Relaxed structures from a DFT study of Ag on Ta's site in Ta2O5 (C2/c)

They can include metastable forms and reference structures, such as a clean host or a free molecule. Learned potentials proposed many of the starting structures, and made any amorphous part.

A periodic cell (AgO50Ta19, charge -3, net moment 1 μB), relaxed in DD-RSH-CAM:
70
Lattice="6.4114 -7.3006 0.0282 -7.7548 -2.4335 5.341 -5.068 -7.3006 -5.3974" pbc="T T T"
Ta -0.741 -13.449 -4.147
O -5.675 -7.051 -4.081
Ta -3.627 -10.99 -3.938
Ag -3.586 -6.164 -3.914
O -1.769 -10.071 -3.405
O -1.847 -14.942 -3.332
O 2.104 -11.811 -2.787
O -4.258 -9.467 -2.815
O -0.752 -12.43 -2.57
O -7.186 -9.963 -2.627
O -0.802 -7.554 -2.604
O -3.25 -11.808 -2.07
O 3.159 -9.369 -2.006
O -3.255 -6.984 -1.896
Ta -1.44 -10.99 -1.497
Ta -7.847 -8.494 -1.476
Ta -1.473 -6.061 -1.474
O -6.089 -12.667 -1.392
O 0.325 -10.248 -1.354
Ta 2.108 -10.925 -1.279
Ta -4.271 -8.501 -1.276
O -6.068 -7.856 -1.342
O 0.339 -5.446 -1.293
Ta -4.352 -13.484 -1.206
Ta 2.11 -6.066 -1.24
O -2.411 -14.255 -0.663
O -8.818 -11.88 -0.75
O -2.451 -9.393 -0.687
O 3.924 -6.959 -0.685
O -2.455 -4.529 -0.674
O -4.973 -14.879 -0.309
O -4.916 -9.981 -0.114
O 1.486 -7.587 -0.121
O -4.926 -5.099 -0.125
O 1.464 -2.71 -0.107
O -7.857 -14.371 0.065
O -1.428 -11.86 0.094
O -7.833 -9.482 0.054
O -1.436 -7.035 0.113
O -1.471 -2.196 0.057
O -10.232 -10.215 0.526
O 2.386 -5.189 0.638
O -3.936 -12.499 0.657
O -3.948 -7.624 0.673
O -3.938 -2.744 0.697
Ta -8.543 -10.959 1.19
Ta -2.099 -8.515 1.197
Ta -8.504 -6.056 1.216
Ta -2.14 -3.641 1.23
O -6.717 -11.614 1.279
O -6.709 -6.709 1.302
O -0.352 -4.29 1.337
Ta -4.961 -10.956 1.423
O -0.335 -9.19 1.356
Ta -4.943 -6.065 1.42
Ta 1.446 -8.495 1.464
O -3.127 -10.032 2.002
O -3.096 -5.196 1.989
O -9.271 -7.503 2.118
O -5.632 -9.482 2.547
O 0.793 -7.005 2.525
O -5.563 -4.624 2.576
O -8.496 -5.007 2.726
O -2.129 -7.554 2.761
O -4.619 -6.985 3.331
O -4.616 -2.103 3.346
Ta -2.77 -10.907 3.92
Ta -2.757 -6.094 3.926
O -0.986 -10.261 4.026
Ta -5.634 -3.632 4.148

A periodic cell (AgO50Ta19, charge -4), relaxed in DD-RSH-CAM:
70
Lattice="6.4114 -7.3006 0.0282 -7.7548 -2.4335 5.341 -5.068 -7.3006 -5.3974" pbc="T T T"
Ta -0.748 -13.442 -4.147
O -5.722 -7.098 -4.087
Ta -3.633 -10.987 -3.928
Ag -3.688 -6.187 -3.939
O -1.752 -10.078 -3.408
O -1.846 -14.938 -3.318
O 2.044 -11.668 -2.786
O -4.248 -9.448 -2.818
O -0.743 -12.435 -2.556
O -7.183 -9.966 -2.611
O -0.82 -7.564 -2.594
O -3.235 -11.767 -2.098
O 3.158 -9.339 -1.983
O -3.253 -7.012 -1.737
Ta -1.442 -10.995 -1.489
Ta -7.857 -8.496 -1.47
Ta -1.53 -6.083 -1.474
O -6.101 -12.616 -1.411
O 0.296 -10.221 -1.297
Ta -4.286 -8.518 -1.251
O -6.078 -7.855 -1.326
O 0.317 -5.465 -1.292
Ta -4.378 -13.491 -1.214
Ta 2.09 -10.905 -1.248
Ta 2.081 -6.06 -1.238
O -8.802 -11.895 -0.777
O -2.444 -14.27 -0.655
O -2.451 -9.405 -0.665
O 3.92 -6.952 -0.684
O -2.471 -4.522 -0.664
O -5.073 -14.911 -0.532
O -4.913 -10.001 -0.096
O 1.492 -7.602 -0.134
O -4.936 -5.109 -0.118
O 1.467 -2.72 -0.117
O -7.857 -14.365 0.076
O -1.455 -11.883 0.094
O -7.823 -9.48 0.061
O -1.416 -7.031 0.145
O -1.475 -2.201 0.061
O -10.185 -10.278 0.492
O 2.376 -5.191 0.633
O -3.964 -12.53 0.657
O -3.962 -7.648 0.716
O -3.929 -2.726 0.743
Ta -8.55 -10.964 1.193
Ta -2.098 -8.513 1.197
Ta -8.536 -6.076 1.227
Ta -2.155 -3.638 1.241
O -6.714 -11.621 1.276
O -6.73 -6.716 1.31
O -0.354 -4.274 1.339
Ta -4.969 -10.973 1.449
O -0.334 -9.191 1.385
Ta -4.961 -6.076 1.43
Ta 1.433 -8.464 1.481
O -3.121 -10.041 2.011
O -3.097 -5.206 1.984
O -9.302 -7.52 2.127
O -5.639 -9.481 2.545
O 0.819 -6.932 2.456
O -5.559 -4.63 2.568
O -8.523 -5.022 2.73
O -2.139 -7.563 2.769
O -4.634 -6.985 3.338
O -4.62 -2.093 3.349
Ta -2.778 -10.898 3.93
Ta -2.738 -6.097 3.928
O -0.988 -10.282 4.02
Ta -5.63 -3.64 4.156

A periodic cell (AgO50Ta19, charge -2), relaxed in DD-RSH-CAM:
70
Lattice="6.4114 -7.3006 0.0282 -7.7548 -2.4335 5.341 -5.068 -7.3006 -5.3974" pbc="T T T"
Ta -0.739 -13.458 -4.144
O -5.657 -7.028 -4.071
Ta -3.632 -10.994 -3.947
Ag -3.506 -6.141 -3.874
O -1.79 -10.065 -3.396
O -1.858 -14.949 -3.336
O 2.161 -11.897 -2.83
O -4.276 -9.488 -2.806
O -0.772 -12.432 -2.57
O -7.196 -9.967 -2.634
O -0.792 -7.548 -2.599
O -3.28 -11.858 -2.038
O 3.152 -9.394 -2.02
O -3.267 -6.955 -2.038
Ta -1.44 -10.99 -1.503
Ta -7.852 -8.5 -1.479
Ta -1.417 -6.037 -1.475
O -6.077 -12.72 -1.35
O 0.349 -10.285 -1.395
Ta 2.125 -10.952 -1.303
Ta -4.278 -8.504 -1.288
O -6.072 -7.865 -1.348
O 0.36 -5.418 -1.283
Ta -4.327 -13.489 -1.178
Ta 2.132 -6.066 -1.238
O -2.41 -14.257 -0.654
O -8.846 -11.86 -0.72
O -2.461 -9.384 -0.705
O 3.92 -6.961 -0.683
O -2.45 -4.535 -0.688
O -4.942 -14.919 -0.168
O -4.928 -9.976 -0.127
O 1.473 -7.57 -0.106
O -4.919 -5.102 -0.144
O 1.455 -2.692 -0.092
O -7.875 -14.37 0.062
O -1.423 -11.841 0.096
O -7.855 -9.486 0.056
O -1.462 -7.039 0.084
O -1.477 -2.191 0.057
O -10.292 -10.131 0.573
O -3.948 -7.606 0.635
O 2.381 -5.185 0.643
O -3.955 -2.76 0.645
O -3.932 -12.494 0.668
Ta -8.541 -10.955 1.199
Ta -2.107 -8.513 1.195
Ta -8.479 -6.037 1.217
Ta -2.136 -3.64 1.222
O -6.731 -11.605 1.291
O -0.342 -9.183 1.339
O -6.692 -6.699 1.297
O -0.358 -4.302 1.335
Ta -4.961 -10.946 1.414
Ta -4.931 -6.054 1.413
Ta 1.448 -8.514 1.453
O -3.139 -10.026 1.995
O -3.105 -5.183 1.997
O -9.226 -7.489 2.121
O -5.632 -9.483 2.552
O 0.772 -7.063 2.597
O -5.577 -4.609 2.579
O -8.483 -4.995 2.731
O -2.14 -7.539 2.75
O -4.616 -6.977 3.326
O -4.616 -2.116 3.344
Ta -2.77 -10.908 3.917
Ta -2.772 -6.09 3.934
O -0.995 -10.245 4.027
Ta -5.647 -3.624 4.14

A periodic cell (AgO50Ta19, charge +2), relaxed in DD-RSH-CAM:
70
Lattice="6.4114 -7.3006 0.0282 -7.7548 -2.4335 5.341 -5.068 -7.3006 -5.3974" pbc="T T T"
Ta -1.083 -13.374 -4.405
Ta -3.637 -10.839 -3.856
Ag -3.522 -6.228 -3.925
O -1.738 -14.896 -3.383
O -1.746 -10.083 -3.384
O 1.693 -12.141 -2.972
O -4.292 -9.423 -2.819
O 0.648 -13.036 -2.734
O -0.6 -12.429 -2.666
O -7.202 -9.992 -2.681
O -0.793 -7.556 -2.599
O -3.106 -11.853 -2.096
O 3.128 -9.528 -2.099
O -3.304 -6.971 -2.064
Ta -7.875 -8.584 -1.51
Ta -1.466 -6.076 -1.492
Ta -1.519 -10.87 -1.392
O 0.358 -10.316 -1.397
O -6.096 -7.871 -1.387
Ta 2.041 -6.098 -1.389
O -6.055 -12.737 -1.337
O 0.32 -5.416 -1.339
Ta -4.355 -8.466 -1.201
Ta -4.332 -13.563 -1.127
Ta 2.1 -10.854 -1.072
O -2.415 -14.301 -0.666
O -8.847 -11.876 -0.713
O -2.447 -9.383 -0.677
O 3.978 -6.99 -0.687
O -2.498 -4.547 -0.693
O -4.973 -15.019 -0.241
O -4.914 -10.023 -0.178
O -4.934 -5.153 -0.162
O 1.522 -7.533 -0.125
O 1.49 -2.709 -0.094
O -7.833 -9.514 0.044
O -1.501 -2.208 0.047
O -7.791 -14.447 0.064
O -1.41 -11.89 0.085
O -1.497 -7.036 0.094
O -3.926 -12.553 0.608
O -10.283 -10.134 0.57
O -3.955 -7.641 0.627
O 2.428 -5.201 0.643
O -4.013 -2.759 0.593
Ta -8.489 -10.976 1.205
Ta -2.12 -8.49 1.239
Ta -8.43 -6.156 1.169
Ta -2.041 -3.701 1.195
O -6.716 -11.666 1.268
O -0.342 -9.174 1.316
O -6.668 -6.791 1.314
Ta -4.945 -11.02 1.361
Ta -4.928 -6.048 1.444
O -0.303 -4.337 1.367
Ta 1.381 -8.443 1.469
O -3.152 -10.066 1.996
O -3.093 -5.211 2.012
O -9.344 -7.485 2.111
O -5.667 -9.544 2.471
O 0.822 -7.001 2.546
O -5.59 -4.608 2.555
O -8.428 -5.061 2.693
O -2.126 -7.552 2.789
O -4.621 -7.017 3.326
O -4.618 -2.101 3.29
Ta -2.716 -11.027 3.814
Ta -2.743 -6.071 3.93
O -1.002 -10.282 4.09
Ta -5.635 -3.647 4.13

A periodic cell (AgO50Ta19, charge +2, net moment 4 μB), relaxed in HSE06:
70
Lattice="6.4114 -7.3006 0.0282 -7.7548 -2.4335 5.341 -5.068 -7.3006 -5.3974" pbc="T T T"
O 1.004 -14.143 -4.401
Ta -1.149 -13.222 -4.127
Ta -3.707 -10.727 -3.956
Ag -3.222 -5.983 -3.905
O -1.772 -14.904 -3.352
O -1.776 -10.058 -3.379
O 2.161 -11.85 -2.855
O -4.251 -9.257 -2.865
O -7.168 -9.974 -2.558
O -0.778 -12.413 -2.546
O -0.912 -7.559 -2.533
O -3.299 -11.711 -2.092
O 3.159 -9.394 -2.019
O -3.232 -6.965 -1.728
Ta -1.345 -10.818 -1.457
Ta -7.85 -8.522 -1.467
Ta -4.125 -13.193 -1.354
O -6.077 -7.785 -1.351
Ta 2.174 -6.123 -1.359
Ta 2.176 -11.013 -1.279
O 0.41 -10.217 -1.317
Ta -1.304 -6.044 -1.327
O 0.433 -5.359 -1.265
O -5.994 -12.876 -1.223
Ta -4.383 -8.593 -1.106
O -8.816 -11.832 -0.746
O -2.43 -9.385 -0.674
O 3.947 -6.922 -0.664
O -2.407 -4.523 -0.665
O -2.601 -14.319 -0.635
O -4.955 -10.135 -0.189
O -4.886 -5.179 -0.189
O 1.446 -2.683 -0.207
O 1.498 -7.542 -0.116
O -1.488 -11.903 0.026
O -6.279 -15.886 0.057
O -7.96 -14.308 0.132
O -7.805 -9.427 0.12
O -1.444 -2.134 0.104
O -1.376 -7.02 0.235
O -10.262 -10.134 0.506
O -3.994 -12.625 0.656
O -3.943 -7.678 0.67
O -3.928 -2.758 0.687
O 2.325 -5.146 0.753
Ta -8.556 -10.914 1.192
Ta -8.437 -6.061 1.21
O -6.765 -11.661 1.314
O -0.313 -9.245 1.335
Ta -2.085 -8.54 1.273
O -6.679 -6.76 1.285
Ta -2.135 -3.617 1.251
Ta -4.991 -11.09 1.446
Ta 1.439 -8.533 1.421
Ta -4.924 -6.058 1.428
O -0.338 -4.261 1.404
O -3.166 -10.073 1.98
O -3.054 -5.211 2.016
O -9.255 -7.551 2.132
O -5.688 -9.5 2.45
O -5.557 -4.578 2.475
O 0.809 -7.057 2.638
O -8.479 -5.063 2.741
O -2.114 -7.612 2.856
O -4.598 -6.979 3.328
O -4.597 -2.069 3.331
Ta -2.781 -10.939 3.885
O -0.977 -10.289 3.927
Ta -2.748 -6.075 3.935
Ta -5.595 -3.614 4.061

A periodic cell (AgO50Ta19, charge +2, net moment 2 μB), relaxed in DD-RSH-CAM:
70
Lattice="6.4114 -7.3006 0.0282 -7.7548 -2.4335 5.341 -5.068 -7.3006 -5.3974" pbc="T T T"
O 1.025 -14.096 -4.421
Ta -1.193 -13.224 -4.164
Ta -3.71 -10.713 -3.934
Ag -3.199 -6.02 -3.819
O -1.786 -14.898 -3.354
O -1.777 -10.036 -3.367
O 2.279 -11.937 -2.846
O -4.285 -9.302 -2.842
O -0.809 -12.413 -2.589
O -7.203 -9.961 -2.59
O -0.792 -7.58 -2.545
O -3.293 -11.723 -2.102
O 3.162 -9.421 -2.015
O -3.211 -6.995 -1.719
Ta -1.35 -10.818 -1.48
Ta -7.827 -8.51 -1.484
Ta -4.138 -13.191 -1.364
O 0.431 -10.297 -1.365
O -6.067 -7.796 -1.369
Ta 2.098 -6.104 -1.351
Ta 2.213 -11.005 -1.253
Ta -1.414 -6.15 -1.316
O 0.356 -5.426 -1.327
O -6.008 -12.905 -1.239
Ta -4.289 -8.442 -1.171
O -2.608 -14.311 -0.656
O -8.843 -11.818 -0.725
O -2.399 -9.393 -0.662
O 3.944 -6.944 -0.65
O -2.402 -4.534 -0.646
O -4.89 -10.041 -0.154
O 1.502 -7.527 -0.089
O -4.876 -5.15 -0.144
O 1.467 -2.621 -0.149
O -1.496 -11.91 0.005
O -6.214 -15.857 0.071
O -7.975 -14.326 0.119
O -7.811 -9.431 0.085
O -1.453 -2.15 0.111
O -1.383 -7.039 0.26
O -3.994 -12.605 0.62
O -10.259 -10.031 0.57
O -3.936 -2.765 0.638
O -3.936 -7.673 0.738
O 2.3 -5.137 0.716
Ta -8.498 -10.906 1.2
Ta -8.451 -6.032 1.172
Ta -2.124 -3.635 1.246
O -6.737 -11.631 1.281
O -0.315 -9.22 1.35
Ta -2.104 -8.553 1.307
O -6.699 -6.725 1.279
Ta -4.959 -11.013 1.385
Ta 1.435 -8.534 1.431
Ta -4.923 -6.079 1.432
O -0.341 -4.251 1.401
O -3.145 -10.09 1.994
O -3.075 -5.204 2.042
O -9.301 -7.605 2.07
O -5.65 -9.514 2.485
O -5.564 -4.589 2.514
O 0.815 -7.057 2.634
O -8.526 -5.096 2.72
O -2.14 -7.61 2.869
O -4.606 -2.075 3.319
O -4.625 -6.975 3.353
Ta -2.811 -10.957 3.904
O -0.998 -10.33 3.945
Ta -2.773 -6.074 3.941
Ta -5.599 -3.608 4.049

A periodic cell (AgO50Ta19, net moment 2 μB), relaxed in DD-RSH-CAM:
70
Lattice="6.4114 -7.3006 0.0282 -7.7548 -2.4335 5.341 -5.068 -7.3006 -5.3974" pbc="T T T"
Ta -0.669 -13.413 -4.143
O -5.366 -6.755 -4.089
Ta -3.598 -10.905 -4.007
Ag -3.533 -6.063 -3.851
O -1.763 -14.918 -3.358
O -1.779 -10.044 -3.371
O 2.119 -11.904 -2.809
O -4.244 -9.45 -2.819
O -0.795 -12.39 -2.603
O -7.212 -9.983 -2.6
O -0.824 -7.55 -2.578
O -3.281 -11.769 -2.083
O 3.131 -9.422 -1.999
O -3.237 -7.023 -1.726
Ta -1.376 -10.908 -1.47
Ta -7.837 -8.498 -1.502
O -6.052 -12.746 -1.351
O -6.077 -7.845 -1.351
Ta -1.48 -6.14 -1.375
Ta -4.204 -13.209 -1.333
O 0.377 -10.277 -1.301
O 0.331 -5.434 -1.341
Ta 2.156 -10.992 -1.237
Ta -4.28 -8.531 -1.241
Ta 2.098 -6.045 -1.205
O -2.589 -14.305 -0.681
O -8.869 -11.824 -0.718
O -2.427 -9.42 -0.654
O -2.443 -4.534 -0.665
O -5.217 -15.075 -0.644
O 3.973 -6.967 -0.636
O 1.451 -2.668 -0.156
O -4.92 -10.026 -0.103
O 1.484 -7.539 -0.083
O -4.923 -5.148 -0.122
O -1.534 -11.954 0.039
O -7.851 -14.334 0.071
O -7.871 -9.442 0.065
O -1.469 -2.187 0.099
O -1.406 -7.04 0.198
O -4.037 -12.59 0.631
O -10.362 -10.059 0.557
O -3.954 -7.67 0.743
O 2.451 -5.154 0.661
O -3.949 -2.767 0.656
Ta -8.573 -10.896 1.182
Ta -8.555 -6.102 1.201
Ta -2.105 -3.662 1.246
O -6.784 -11.589 1.308
Ta -2.128 -8.546 1.279
O -6.766 -6.747 1.297
O -0.321 -9.183 1.363
Ta 1.455 -8.528 1.448
Ta -4.979 -6.11 1.434
O -0.319 -4.285 1.358
Ta -5.015 -10.961 1.458
O -3.13 -10.092 2.014
O -9.542 -7.649 1.978
O -3.103 -5.201 2.007
O -5.59 -4.616 2.547
O -5.609 -9.494 2.589
O 0.811 -7.028 2.604
O -8.576 -5.13 2.731
O -2.138 -7.57 2.822
O -4.631 -2.085 3.323
O -4.623 -6.958 3.354
Ta -2.812 -10.943 3.925
Ta -2.796 -6.058 3.923
O -1.027 -10.3 3.967
Ta -5.656 -3.602 4.081
